Relaxed crystal structures

YFe2O5 (Pbam), relaxed in r2SCAN+U:
{"group": "Pbam", "cell": {"a": 7.377, "b": 8.403, "c": 5.811}, "sites": [["Y", "4g", 0.138, 0.1674, 0], ["Fe", "4f", 0, 0.5, 0.2505], ["Fe", "4h", 0.3902, 0.3547, 0.5], ["O", "4e", 0, 0, 0.27], ["O", "4g", 0.1693, 0.4398, 0], ["O", "4h", 0.1534, 0.4205, 0.5], ["O", "8i", 0.3945, 0.2021, 0.242]]}

LaFe2O5 (Pbam), relaxed in r2SCAN+U:
{"group": "Pbam", "cell": {"a": 7.711, "b": 8.823, "c": 5.767}, "sites": [["La", "4g", 0.1442, 0.1754, 0], ["Fe", "4f", 0, 0.5, 0.2586], ["Fe", "4h", 0.3922, 0.3571, 0.5], ["O", "4e", 0, 0, 0.2884], ["O", "4g", 0.1587, 0.4511, 0], ["O", "4h", 0.1598, 0.4321, 0.5], ["O", "8i", 0.3994, 0.2185, 0.2576]]}

Bi4Fe8O19 (P2/m), relaxed in r2SCAN+U:
{"group": "P2/m", "cell": {"a": 8.471, "b": 5.976, "c": 7.849, "beta": 90.07}, "sites": [["Bi", "2m", 0.1806, 0, 0.1744], ["Bi", "2m", 0.6709, 0, 0.3235], ["Fe", "2j", 0.5, 0.2621, 0], ["Fe", "2k", 0, 0.2598, 0.5], ["Fe", "2n", 0.3575, 0.5, 0.3823], ["Fe", "2n", 0.8344, 0.5, 0.1434], ["O", "2l", 0.5, 0.3063, 0.5], ["O", "1b", 0, 0.5, 0], ["O", "2n", 0.4245, 0.5, 0.1542], ["O", "2n", 0.8986, 0.5, 0.3681], ["O", "2m", 0.4369, 0, 0.158], ["O", "2m", 0.9374, 0, 0.3467], ["O", "4o", 0.2069, 0.2586, 0.3654], ["O", "4o", 0.7088, 0.2393, 0.1172]]}

CuFe5O9 (P-1), relaxed in r2SCAN+U:
{"group": "P-1", "cell": {"a": 8.71, "b": 8.699, "c": 5.426, "alpha": 105.54, "beta": 57.56, "gamma": 119.95}, "sites": [["Cu", "2i", 0.651, -0.0003, 0.0424], ["Fe", "2i", 0.9818, 0.6697, 0.0612], ["Fe", "2i", 0.3137, 0.3314, 0.061], ["Fe", "2i", 0.8529, 0.0007, 0.4324], ["Fe", "2i", 0.1912, 0.6669, 0.4347], ["Fe", "2i", 0.5225, 0.3323, 0.4329], ["O", "2i", 0.8529, 0.9007, 0.7509], ["O", "2i", 0.1847, 0.5634, 0.7504], ["O", "2i", 0.5162, 0.2296, 0.7498], ["O", "2i", 0.8497, 0.2031, 0.7493], ["O", "2i", 0.1862, 0.8702, 0.7526], ["O", "2i", 0.5189, 0.5369, 0.749], ["O", "2i", 0.5444, 0.898, 0.7558], ["O", "2i", 0.8803, 0.5664, 0.7479], ["O", "2i", 0.2134, 0.2314, 0.7479]]}

ZnFe5O9 (P-1), relaxed in r2SCAN+U:
{"group": "P-1", "cell": {"a": 8.704, "b": 8.767, "c": 5.429, "alpha": 104.73, "beta": 57.75, "gamma": 119.86}, "sites": [["Zn", "2i", 0.6327, 0.0049, 0.0987], ["Fe", "2i", 0.979, 0.6677, 0.0592], ["Fe", "2i", 0.3115, 0.3302, 0.0661], ["Fe", "2i", 0.8459, -0.0005, 0.4581], ["Fe", "2i", 0.1891, 0.666, 0.425], ["Fe", "2i", 0.5226, 0.3376, 0.4445], ["O", "2i", 0.8731, 0.9017, 0.7288], ["O", "2i", 0.1848, 0.5653, 0.7491], ["O", "2i", 0.5181, 0.2393, 0.7584], ["O", "2i", 0.8455, 0.2047, 0.7693], ["O", "2i", 0.1832, 0.8696, 0.7274], ["O", "2i", 0.5187, 0.5375, 0.7485], ["O", "2i", 0.5659, 0.8947, 0.7262], ["O", "2i", 0.8783, 0.5653, 0.7498], ["O", "2i", 0.2091, 0.2289, 0.7533]]}

ZnFe7O12 (P-1), relaxed in r2SCAN+U:
{"group": "P-1", "cell": {"a": 10.092, "b": 10.151, "c": 5.432, "alpha": 88.92, "beta": 118.06, "gamma": 120.45}, "sites": [["Zn", "2i", 0.8658, 0.9353, 0.094], ["Fe", "2i", 0.3559, 0.9281, 0.061], ["Fe", "2i", 0.8561, 0.4302, 0.0675], ["Fe", "2i", 0.3528, 0.4241, 0.066], ["Fe", "2i", 0.6513, 0.8219, 0.456], ["Fe", "2i", 0.1454, 0.8246, 0.4263], ["Fe", "2i", 0.6486, 0.3217, 0.4373], ["Fe", "2i", 0.1462, 0.3257, 0.4416], ["O", "2i", 0.5896, 0.7182, 0.7289], ["O", "2i", 0.0999, 0.7232, 0.7506], ["O", "2i", 0.5846, 0.2175, 0.7395], ["O", "2i", 0.0992, 0.2307, 0.7544], ["O", "2i", 0.7547, 0.0335, 0.7701], ["O", "2i", 0.2561, 0.0318, 0.7291], ["O", "2i", 0.7518, 0.5272, 0.7525], ["O", "2i", 0.2496, 0.5299, 0.749], ["O", "2i", 0.8851, 0.8644, 0.7249], ["O", "2i", 0.4036, 0.8745, 0.7496], ["O", "2i", 0.8993, 0.3733, 0.7517], ["O", "2i", 0.4055, 0.3764, 0.7573]]}

LiCuFe4O8 (P43212), relaxed in r2SCAN+U:
{"group": "P4_32_12", "cell": {"a": 8.293, "c": 8.309}, "sites": [["Li", "4a", 0.8794, 0.8794, 0], ["Cu", "4a", 0.3777, 0.3777, 0], ["Fe", "8b", 0.8732, 0.368, 0.507], ["Fe", "8b", 0.7508, 0.9967, 0.6235], ["O", "8b", 0.136, 0.3836, 0.0078], ["O", "8b", 0.8681, 0.1283, 0.0104], ["O", "8b", 0.1326, 0.1143, 0.7504], ["O", "8b", 0.8792, 0.3825, 0.7428]]}

YFe2O5 (Pbam), relaxed in r2SCANh:
{"group": "Pbam", "cell": {"a": 7.266, "b": 8.377, "c": 5.691}, "sites": [["Y", "4g", 0.1374, 0.1683, 0], ["Fe", "4f", 0, 0.5, 0.2502], ["Fe", "4h", 0.3887, 0.354, 0.5], ["O", "4e", 0, 0, 0.2671], ["O", "4g", 0.1591, 0.4426, 0], ["O", "4h", 0.1491, 0.432, 0.5], ["O", "8i", 0.3972, 0.1993, 0.2433]]}

YFe2O5 (P-1), relaxed in r2SCAN+U:
{"group": "P-1", "cell": {"a": 5.338, "b": 5.797, "c": 6.989, "alpha": 107.55, "beta": 98.24, "gamma": 109.88}, "sites": [["Y", "2i", 0.3462, 0.7034, 0.2112], ["Fe", "1a", 0, 0, 0], ["Fe", "1b", 0, 0, 0.5], ["Fe", "2i", 0.3199, 0.6766, 0.7361], ["O", "2i", 0.0481, 0.6612, 0.8772], ["O", "2i", 0.1137, 0.9711, 0.2476], ["O", "2i", 0.2851, 0.8586, 0.5629], ["O", "2i", 0.2914, 0.3346, 0.6138], ["O", "2i", 0.3926, 0.2305, 0.0272]]}

YFe2O5 (Pmmn), relaxed in r2SCAN+U:
{"group": "Pmmn", "origin": 2, "cell": {"a": 11.574, "b": 3.421, "c": 4.975}, "sites": [["Y", "2b", 0.25, 0.75, 0.8698], ["Fe", "4f", 0.4038, 0.25, 0.3974], ["O", "2a", 0.25, 0.25, 0.5329], ["O", "4f", 0.5763, 0.25, 0.4219], ["O", "4f", 0.3639, 0.25, 0.0471]]}
